Relaxed structures from a DFT study of interstitial H at the Si core of the Frank partial of vacancy type in SiC (P63mc)

They can include metastable forms and reference structures, such as a clean host or a free molecule. Learned potentials proposed many of the starting structures, and made any amorphous part.

The defect in the dipole's cell (C360HSi360, charge +3), relaxed in r2SCAN:
721
Lattice="15.9459 -19.0004 0.0069 16.0182 19.0004 0.1043 0 0 12.3107" pbc="T T T"
C 17.711 -11.626 0.037
C 15.939 -9.073 0.034
C 14.21 -6.497 0.034
Si 5.339 2.978 0.03
C 5.357 4.904 0.043
Si 21.26 -10.872 0.061
C 21.256 -8.99 0.061
Si 19.476 -8.428 0.055
Si 24.801 -8.04 0.069
C 19.489 -6.543 0.068
Si 15.995 -5.934 0.056
Si 21.243 -5.863 0.074
C 16.049 -4.064 0.083
C 21.263 -3.997 0.089
Si 12.582 -3.359 0.066
Si 17.809 -3.44 0.094
C 17.888 -1.567 0.126
C 12.735 -1.531 0.136
Si 16.151 -0.94 0.128
Si 21.365 -0.913 0.137
C 8.961 2.835 0.111
C 14.284 3.404 0.132
C 19.483 3.426 0.14
Si 10.73 3.739 0.126
Si 21.237 3.998 0.135
Si 16.023 4.059 0.129
C 10.677 5.593 0.105
Si 7.107 5.755 0.078
C 16.002 5.931 0.111
C 21.267 5.856 0.104
Si 12.453 6.372 0.107
Si 17.762 6.578 0.107
C 7.123 7.654 0.072
C 12.465 8.248 0.092
C 17.766 8.47 0.089
Si 10.659 8.679 0.085
Si 15.989 9.081 0.089
C 10.664 10.559 0.069
Si 11.039 -0.901 0.165
C 11.051 0.893 0.2
C 16.122 0.926 0.152
Si 14.39 1.545 0.155
Si 19.532 1.556 0.193
C 21.271 0.918 0.279
Si 9.25 0.999 0.272
C 8.038 -3.356 1.34
Si 7.995 -5.254 1.433
C 25.261 0.457 1.365
C 16.757 -16.742 1.525
C 13.222 -14.038 1.524
Si 15.018 -13.481 1.542
C 9.726 -11.105 1.521
Si 13.282 -10.826 1.545
C 7.947 -8.394 1.495
Si 11.522 -8.162 1.532
C 11.538 -6.283 1.536
C 6.18 -5.668 1.483
C 2.635 -2.887 1.478
Si 4.462 -2.294 1.464
Si 24.235 -1.11 1.544
C 4.411 -0.327 1.515
Si 0.751 0.335 1.497
Si 27.184 0.531 1.504
Si 2.621 2.907 1.54
C 18.598 -14.181 1.564
Si 20.38 -13.484 1.586
C 15.037 -11.567 1.559
C 20.393 -11.57 1.595
Si 18.599 -10.981 1.581
C 18.601 -9.088 1.589
C 13.271 -8.937 1.553
C 23.926 -8.747 1.608
Si 16.832 -8.454 1.579
Si 22.121 -8.3 1.603
C 16.854 -6.567 1.594
C 22.124 -6.433 1.611
Si 18.619 -5.936 1.608
Si 13.357 -5.847 1.572
Si 23.871 -5.709 1.605
C 18.659 -4.063 1.629
C 13.424 -3.997 1.605
C 23.851 -3.886 1.602
Si 15.206 -3.426 1.624
Si 20.405 -3.406 1.632
Si 9.859 -3.056 1.555
Si 25.506 -2.98 1.6
C 29.113 -2.936 1.585
C 30.876 -0.304 1.583
Si 6.139 0.412 1.576
C 6.289 2.356 1.566
C 27.355 2.519 1.588
Si 29.175 3.031 1.607
Si 8.024 3.311 1.639
Si 23.867 3.803 1.584
C 8.016 5.209 1.625
C 23.924 5.645 1.597
C 13.363 5.835 1.649
C 18.631 5.938 1.648
Si 25.746 6.001 1.611
Si 9.772 6.095 1.639
Si 15.12 6.537 1.647
Si 20.404 6.519 1.636
C 9.794 7.975 1.626
Si 7.981 8.377 1.612
C 15.121 8.422 1.631
C 20.414 8.398 1.621
Si 23.991 8.718 1.609
Si 13.328 8.939 1.628
Si 18.653 9.085 1.625
C 13.32 10.839 1.612
C 18.646 10.986 1.611
Si 11.513 11.295 1.606
Si 22.207 11.415 1.605
Si 16.861 11.637 1.61
C 11.5 13.21 1.596
C 16.849 13.562 1.597
Si 13.221 14.083 1.592
Si 18.646 14.18 1.594
Si 14.969 16.754 1.583
C 15.304 -1.56 1.665
C 20.498 -1.544 1.667
C 10.017 -1.22 1.721
Si 13.584 -0.928 1.676
Si 18.737 -0.94 1.669
C 13.572 0.916 1.699
C 18.676 0.926 1.709
Si 11.837 1.492 1.726
Si 16.944 1.563 1.691
C 11.667 3.305 1.672
C 16.883 3.439 1.67
C 22.08 3.366 1.681
Si 13.405 3.986 1.668
Si 18.626 4.065 1.668
Si 22.154 1.525 1.85
C 8.819 -0.168 1.855
C 7.452 -0.677 2.171
Si 7.221 -2.54 2.824
Si 24.479 1.272 2.834
C 14.026 -16.69 3.041
Si 8.856 -7.867 3.031
C 8.854 -5.972 2.994
Si 5.329 -4.941 3.02
C 5.371 -2.967 2.99
C 1.68 -0.313 3.037
Si 15.85 -16.085 3.063
C 15.899 -14.165 3.081
Si 17.692 -13.537 3.101
Si 12.372 -13.298 3.063
C 17.711 -11.626 3.115
C 12.378 -11.389 3.079
Si 15.936 -10.963 3.102
Si 21.26 -10.872 3.138
Si 10.633 -10.579 3.063
C 15.94 -9.073 3.112
C 21.255 -8.989 3.139
C 10.605 -8.691 3.066
Si 14.184 -8.372 3.098
Si 19.476 -8.427 3.132
Si 24.8 -8.04 3.147
C 14.21 -6.497 3.112
C 19.489 -6.542 3.146
C 24.804 -6.169 3.144
Si 15.995 -5.934 3.134
Si 10.684 -5.599 3.07
Si 26.527 -5.275 3.141
C 10.744 -3.735 3.099
Si 12.583 -3.358 3.144
Si 22.998 -3.314 3.138
C 26.501 -3.343 3.136
Si 28.163 -2.343 3.118
C 23.162 -1.404 3.117
C 28.059 -0.274 3.066
Si 3.483 0.338 3.058
Si 29.95 0.358 3.113
C 3.547 2.264 3.08
Si 5.339 2.978 3.107
C 24.686 3.084 3.108
Si 26.536 3.323 3.13
C 5.357 4.904 3.121
Si 23.065 6.327 3.144
C 7.123 7.654 3.15
C 23.073 8.199 3.148
C 10.664 10.559 3.147
C 21.308 10.852 3.146
Si 14.176 11.55 3.148
Si 19.544 11.594 3.147
C 14.152 13.493 3.134
C 19.542 13.522 3.134
Si 15.932 14.188 3.134
C 15.905 16.12 3.123
Si 17.722 16.755 3.125
Si 21.243 -5.862 3.152
C 16.049 -4.063 3.161
C 21.262 -3.994 3.167
Si 17.81 -3.439 3.172
C 17.889 -1.564 3.206
C 12.735 -1.531 3.214
Si 11.039 -0.901 3.242
Si 16.151 -0.939 3.207
Si 21.354 -0.922 3.211
C 16.125 0.928 3.233
Si 14.391 1.545 3.235
Si 19.484 1.559 3.249
C 8.961 2.835 3.189
C 14.284 3.404 3.21
C 19.474 3.429 3.213
Si 10.73 3.739 3.204
Si 21.223 4.012 3.197
Si 16.023 4.059 3.207
C 26.59 5.241 3.15
C 10.678 5.593 3.183
Si 7.107 5.755 3.155
C 16.003 5.93 3.189
C 21.263 5.861 3.18
Si 12.454 6.372 3.185
Si 17.762 6.578 3.185
C 12.465 8.248 3.17
C 17.766 8.47 3.167
Si 10.659 8.679 3.163
Si 21.319 8.959 3.157
Si 15.989 9.081 3.167
C 15.977 10.985 3.152
C 11.052 0.893 3.278
C 21.214 0.913 3.314
Si 9.25 1 3.35
C 8.038 -3.356 4.418
Si 7.995 -5.254 4.511
Si 4.462 -2.294 4.542
C 25.281 0.455 4.457
C 16.758 -16.742 4.602
C 18.598 -14.181 4.641
C 13.222 -14.038 4.602
Si 15.019 -13.48 4.62
C 15.037 -11.567 4.636
C 9.722 -11.11 4.599
Si 13.281 -10.827 4.622
C 13.271 -8.938 4.631
C 7.947 -8.394 4.572
Si 11.522 -8.162 4.609
C 11.539 -6.283 4.613
Si 13.358 -5.847 4.65
C 6.18 -5.668 4.561
Si 9.858 -3.056 4.633
C 2.635 -2.887 4.555
Si 24.246 -1.122 4.626
C 4.411 -0.327 4.593
Si 0.753 0.335 4.574
Si 27.214 0.523 4.58
C 6.289 2.356 4.644
Si 2.622 2.907 4.617
Si 20.38 -13.484 4.664
C 20.393 -11.57 4.672
Si 18.599 -10.981 4.659
C 18.601 -9.088 4.666
C 23.926 -8.747 4.685
Si 16.833 -8.453 4.657
Si 22.121 -8.3 4.681
C 16.855 -6.567 4.672
C 22.124 -6.432 4.689
Si 18.619 -5.935 4.686
Si 23.871 -5.709 4.683
C 18.66 -4.061 4.707
C 13.424 -3.997 4.683
C 23.851 -3.885 4.68
Si 15.206 -3.426 4.702
Si 20.406 -3.403 4.712
Si 25.511 -2.989 4.676
C 29.114 -2.936 4.662
C 15.304 -1.56 4.743
C 20.5 -1.539 4.749
C 30.878 -0.303 4.66
Si 6.14 0.412 4.651
C 27.36 2.518 4.665
Si 29.182 3.031 4.685
Si 8.024 3.311 4.716
C 11.667 3.305 4.75
Si 23.861 3.779 4.655
Si 13.405 3.986 4.746
C 8.016 5.209 4.702
C 23.918 5.624 4.678
C 13.363 5.835 4.727
C 18.632 5.937 4.728
Si 25.74 5.995 4.687
Si 9.772 6.095 4.717
Si 15.12 6.537 4.725
Si 20.404 6.518 4.718
C 9.794 7.975 4.704
Si 7.981 8.377 4.689
C 15.121 8.422 4.709
C 20.414 8.397 4.7
Si 23.99 8.718 4.686
Si 13.328 8.939 4.706
Si 18.652 9.085 4.703
C 13.321 10.839 4.689
C 18.646 10.986 4.689
Si 11.513 11.294 4.684
Si 22.207 11.414 4.682
Si 16.861 11.637 4.688
C 11.501 13.21 4.674
C 16.849 13.562 4.675
Si 13.222 14.082 4.67
Si 18.646 14.18 4.671
Si 14.971 16.754 4.66
C 10.017 -1.22 4.799
Si 13.584 -0.928 4.754
Si 18.738 -0.936 4.751
C 13.573 0.916 4.778
C 18.688 0.933 4.802
Si 11.838 1.492 4.804
Si 16.949 1.564 4.777
C 16.884 3.44 4.75
C 22.061 3.374 4.753
Si 18.626 4.065 4.752
C 8.819 -0.169 4.932
Si 21.901 1.579 4.867
C 7.452 -0.676 5.249
H 23.305 1.068 5.162
Si 7.221 -2.54 5.902
Si 24.746 1.262 6.022
C 14.029 -16.689 6.12
Si 15.852 -16.085 6.141
Si 12.374 -13.3 6.141
Si 10.632 -10.579 6.14
C 10.605 -8.691 6.142
Si 8.856 -7.867 6.109
C 8.854 -5.972 6.072
Si 10.684 -5.599 6.147
Si 5.329 -4.941 6.097
C 5.371 -2.967 6.068
C 1.68 -0.313 6.115
Si 3.484 0.338 6.135
C 15.9 -14.164 6.159
Si 17.693 -13.536 6.179
C 17.711 -11.625 6.193
C 12.376 -11.392 6.157
Si 15.936 -10.963 6.18
Si 21.26 -10.872 6.216
C 15.94 -9.072 6.189
C 21.256 -8.989 6.216
Si 14.184 -8.372 6.175
Si 19.476 -8.427 6.21
Si 24.801 -8.04 6.224
C 14.211 -6.496 6.189
C 19.49 -6.541 6.223
C 24.805 -6.169 6.221
Si 15.995 -5.933 6.212
Si 21.244 -5.861 6.229
Si 26.528 -5.275 6.22
C 16.049 -4.063 6.238
C 21.265 -3.991 6.244
C 10.744 -3.735 6.176
Si 12.583 -3.358 6.221
Si 23.001 -3.311 6.217
C 26.503 -3.342 6.214
Si 28.166 -2.343 6.197
C 23.171 -1.396 6.192
C 28.069 -0.273 6.151
Si 29.956 0.358 6.193
C 3.548 2.264 6.157
Si 5.339 2.978 6.185
C 24.669 3.061 6.191
Si 26.559 3.331 6.214
C 5.357 4.904 6.198
C 26.585 5.238 6.229
Si 7.107 5.755 6.233
Si 23.066 6.328 6.224
C 7.123 7.654 6.227
C 12.465 8.248 6.247
C 23.073 8.2 6.224
C 17.766 8.469 6.245
Si 10.659 8.679 6.24
Si 21.319 8.959 6.235
Si 15.989 9.081 6.245
C 10.664 10.56 6.225
C 21.308 10.852 6.224
C 15.977 10.985 6.229
Si 14.176 11.55 6.225
Si 19.544 11.594 6.225
C 14.152 13.493 6.212
C 19.542 13.522 6.211
Si 15.933 14.188 6.212
C 15.905 16.121 6.201
Si 17.722 16.755 6.203
Si 17.81 -3.438 6.25
C 17.89 -1.564 6.285
C 12.735 -1.531 6.292
Si 11.039 -0.901 6.32
Si 16.151 -0.939 6.286
Si 21.365 -0.911 6.29
C 16.126 0.927 6.314
Si 14.392 1.545 6.314
C 8.961 2.835 6.267
C 14.285 3.404 6.288
C 19.478 3.428 6.298
Si 10.73 3.739 6.282
Si 21.227 4.01 6.307
Si 16.024 4.059 6.287
C 10.678 5.593 6.26
C 16.003 5.93 6.267
C 21.265 5.859 6.261
Si 12.454 6.372 6.262
Si 17.763 6.578 6.264
C 11.052 0.893 6.355
C 21.258 0.928 6.432
Si 9.25 1 6.428
Si 19.506 1.559 6.366
C 8.038 -3.356 7.495
C 7.947 -8.394 7.649
C 6.18 -5.668 7.638
Si 7.995 -5.255 7.588
C 2.635 -2.887 7.633
Si 4.462 -2.294 7.62
C 25.323 0.435 7.575
C 16.758 -16.742 7.681
C 18.599 -14.181 7.719
C 13.224 -14.036 7.679
Si 15.02 -13.479 7.697
Si 20.38 -13.484 7.741
C 15.037 -11.567 7.713
C 20.394 -11.57 7.75
C 9.726 -11.105 7.677
Si 18.599 -10.981 7.736
Si 13.281 -10.826 7.7
C 18.601 -9.088 7.744
C 13.271 -8.938 7.707
Si 16.833 -8.453 7.734
Si 11.522 -8.162 7.686
C 16.855 -6.566 7.75
C 11.538 -6.283 7.69
Si 13.358 -5.847 7.727
Si 9.858 -3.056 7.71
C 29.115 -2.936 7.741
Si 24.242 -1.118 7.71
C 4.411 -0.327 7.671
C 30.88 -0.303 7.741
Si 0.753 0.335 7.653
Si 6.139 0.412 7.731
Si 27.237 0.521 7.687
C 6.289 2.355 7.722
C 27.365 2.519 7.746
Si 2.622 2.907 7.695
Si 13.222 14.083 7.748
Si 18.646 14.18 7.749
Si 14.971 16.754 7.739
C 23.926 -8.747 7.763
Si 22.121 -8.3 7.758
C 22.125 -6.433 7.766
Si 18.62 -5.934 7.763
Si 23.871 -5.709 7.76
C 18.661 -4.061 7.785
C 13.424 -3.997 7.76
C 23.852 -3.886 7.755
Si 15.206 -3.426 7.78
Si 20.408 -3.401 7.79
Si 25.51 -2.986 7.755
C 15.304 -1.561 7.821
C 20.506 -1.536 7.824
Si 13.584 -0.929 7.832
Si 18.742 -0.939 7.83
Si 29.184 3.033 7.765
Si 8.024 3.311 7.794
C 11.667 3.305 7.827
C 16.886 3.439 7.829
C 22.081 3.366 7.838
Si 23.863 3.801 7.758
Si 13.405 3.986 7.824
Si 18.628 4.064 7.835
C 8.016 5.209 7.78
C 23.925 5.641 7.751
C 13.363 5.835 7.804
C 18.632 5.937 7.807
Si 25.744 6.002 7.773
Si 9.772 6.095 7.794
Si 15.12 6.537 7.803
Si 20.405 6.517 7.799
C 9.794 7.975 7.781
Si 7.981 8.377 7.767
C 15.12 8.422 7.787
C 20.414 8.397 7.778
Si 23.99 8.718 7.764
Si 13.328 8.94 7.783
Si 18.653 9.085 7.781
C 13.32 10.839 7.767
C 18.646 10.986 7.767
Si 11.513 11.295 7.762
Si 22.207 11.415 7.76
Si 16.861 11.637 7.766
C 11.501 13.211 7.753
C 16.849 13.562 7.753
C 10.017 -1.221 7.876
C 13.572 0.915 7.856
C 18.689 0.927 7.888
Si 11.837 1.492 7.882
Si 16.952 1.563 7.857
C 8.819 -0.169 8.009
Si 22.165 1.525 8.012
C 7.452 -0.677 8.325
Si 7.222 -2.54 8.979
Si 24.484 1.273 9.026
C 8.854 -5.972 9.149
C 5.371 -2.967 9.145
C 14.029 -16.689 9.199
Si 15.851 -16.085 9.219
C 15.9 -14.164 9.237
Si 12.374 -13.297 9.22
C 12.379 -11.388 9.235
Si 10.635 -10.576 9.219
C 10.606 -8.689 9.22
Si 8.856 -7.867 9.186
Si 10.684 -5.599 9.225
Si 5.329 -4.941 9.175
C 1.68 -0.313 9.194
C 28.075 -0.273 9.238
Si 3.484 0.338 9.213
C 3.547 2.264 9.236
Si 17.693 -13.536 9.256
C 17.711 -11.625 9.27
Si 15.936 -10.963 9.257
Si 21.26 -10.872 9.294
C 15.94 -9.072 9.267
C 21.256 -8.989 9.294
Si 14.184 -8.372 9.253
Si 19.476 -8.427 9.288
Si 24.801 -8.04 9.302
C 14.21 -6.497 9.267
C 19.49 -6.542 9.301
C 24.805 -6.169 9.298
Si 15.995 -5.934 9.289
Si 21.244 -5.862 9.307
Si 26.527 -5.273 9.298
C 16.049 -4.064 9.316
C 21.264 -3.994 9.322
C 10.744 -3.735 9.254
Si 12.582 -3.359 9.299
Si 17.81 -3.439 9.328
Si 23.001 -3.315 9.295
C 26.502 -3.34 9.293
Si 28.166 -2.342 9.277
C 23.168 -1.411 9.271
Si 29.956 0.358 9.276
C 8.961 2.835 9.344
Si 5.339 2.978 9.263
C 24.691 3.091 9.266
Si 26.54 3.326 9.293
C 5.357 4.904 9.276
C 26.593 5.244 9.306
C 10.677 5.593 9.338
Si 7.107 5.755 9.311
C 16.003 5.93 9.345
C 21.267 5.855 9.338
Si 23.066 6.331 9.301
Si 12.453 6.372 9.34
Si 17.763 6.577 9.342
C 7.123 7.654 9.305
C 12.465 8.248 9.325
C 23.073 8.202 9.301
C 17.766 8.469 9.323
Si 10.659 8.68 9.318
Si 21.319 8.96 9.313
Si 15.989 9.081 9.322
C 10.664 10.56 9.303
C 21.308 10.852 9.301
C 15.977 10.985 9.307
Si 14.176 11.55 9.303
Si 19.544 11.594 9.303
C 14.152 13.493 9.29
C 19.542 13.522 9.289
Si 15.933 14.188 9.29
C 15.905 16.121 9.28
Si 17.722 16.755 9.281
C 17.89 -1.566 9.362
C 12.734 -1.531 9.369
Si 11.038 -0.901 9.397
Si 16.152 -0.94 9.363
Si 21.368 -0.91 9.372
C 11.051 0.893 9.432
C 16.126 0.926 9.392
Si 14.392 1.545 9.391
Si 19.536 1.556 9.432
C 14.285 3.404 9.366
C 19.484 3.425 9.374
Si 10.729 3.739 9.359
Si 21.236 3.997 9.376
Si 16.024 4.058 9.365
C 21.276 0.92 9.508
Si 9.249 1 9.505
C 8.038 -3.356 10.573
C 25.264 0.459 10.605
C 7.947 -8.393 10.727
C 6.18 -5.668 10.716
Si 7.995 -5.254 10.666
C 2.635 -2.887 10.711
Si 4.462 -2.294 10.697
C 4.411 -0.327 10.749
Si 0.753 0.335 10.732
Si 27.188 0.531 10.744
C 16.758 -16.742 10.759
C 18.598 -14.181 10.797
C 13.223 -14.037 10.757
Si 15.019 -13.48 10.775
Si 20.38 -13.484 10.819
C 15.038 -11.567 10.791
C 20.393 -11.57 10.828
C 9.727 -11.103 10.754
Si 18.599 -10.981 10.814
Si 13.282 -10.825 10.778
C 18.601 -9.088 10.821
C 13.271 -8.937 10.785
C 23.926 -8.747 10.841
Si 16.833 -8.454 10.812
Si 22.122 -8.3 10.836
Si 11.522 -8.162 10.764
C 16.855 -6.567 10.827
C 22.125 -6.433 10.844
C 11.538 -6.282 10.768
Si 18.62 -5.935 10.841
Si 13.357 -5.847 10.805
Si 23.871 -5.71 10.838
C 13.423 -3.997 10.838
C 23.852 -3.887 10.834
Si 9.858 -3.056 10.788
Si 25.507 -2.98 10.834
C 29.114 -2.936 10.82
Si 24.238 -1.108 10.784
C 30.88 -0.304 10.82
Si 6.139 0.412 10.809
C 6.289 2.356 10.8
C 27.357 2.52 10.822
Si 2.622 2.907 10.773
Si 29.176 3.031 10.842
Si 23.868 3.803 10.823
C 23.925 5.646 10.829
Si 25.746 6.003 10.847
Si 7.981 8.377 10.845
Si 23.991 8.719 10.842
C 13.32 10.839 10.845
C 18.646 10.986 10.844
Si 11.513 11.295 10.84
Si 22.207 11.415 10.838
Si 16.861 11.637 10.843
C 11.5 13.211 10.83
C 16.849 13.562 10.83
Si 13.222 14.083 10.826
Si 18.646 14.18 10.827
Si 14.97 16.754 10.817
C 18.66 -4.063 10.862
Si 15.206 -3.427 10.857
Si 20.408 -3.403 10.867
C 15.303 -1.561 10.897
C 20.503 -1.54 10.902
Si 13.583 -0.929 10.908
Si 18.743 -0.937 10.905
C 13.57 0.915 10.932
Si 16.958 1.563 10.931
Si 8.024 3.311 10.872
C 11.667 3.305 10.905
C 16.888 3.439 10.906
C 22.083 3.363 10.916
Si 13.404 3.986 10.901
Si 18.632 4.061 10.908
C 8.016 5.209 10.857
C 13.363 5.835 10.882
C 18.633 5.936 10.883
Si 9.772 6.095 10.872
Si 15.119 6.537 10.88
Si 20.407 6.515 10.874
C 9.794 7.975 10.859
C 15.12 8.423 10.864
C 20.415 8.397 10.855
Si 13.327 8.94 10.861
Si 18.653 9.084 10.858
C 10.017 -1.22 10.954
C 18.697 0.928 10.956
Si 11.836 1.492 10.959
C 8.819 -0.168 11.087
Si 22.162 1.519 11.091
C 7.452 -0.676 11.403
Si 7.221 -2.54 12.057
Si 24.475 1.274 12.081
C 8.854 -5.972 12.227
C 5.371 -2.967 12.223
C 14.025 -16.689 12.275
Si 15.849 -16.085 12.296
C 15.899 -14.165 12.314
Si 17.692 -13.537 12.334
Si 12.373 -13.297 12.296
C 12.379 -11.388 12.312
Si 15.936 -10.963 12.335
Si 10.635 -10.576 12.296
C 10.606 -8.689 12.298
Si 14.184 -8.372 12.331
Si 8.856 -7.867 12.264
Si 10.684 -5.599 12.303
Si 5.329 -4.941 12.253
C 10.744 -3.735 12.332
C 23.162 -1.417 12.348
C 1.68 -0.313 12.271
C 28.055 -0.271 12.304
Si 3.484 0.338 12.291
Si 29.945 0.359 12.349
C 3.547 2.264 12.313
C 24.687 3.091 12.342
C 24.804 -6.169 12.377
Si 26.526 -5.273 12.375
Si 22.998 -3.316 12.371
C 26.5 -3.341 12.371
Si 28.16 -2.339 12.353
Si 26.535 3.325 12.366
C 26.592 5.244 12.383
Si 23.066 6.331 12.377
C 23.073 8.203 12.38
Si 21.32 8.961 12.389
C 21.308 10.853 12.379
C 15.977 10.985 12.385
Si 14.176 11.55 12.381
Si 19.544 11.594 12.38
C 14.152 13.493 12.367
C 19.542 13.522 12.367
Si 15.933 14.188 12.367
C 15.905 16.12 12.357
Si 17.722 16.755 12.358
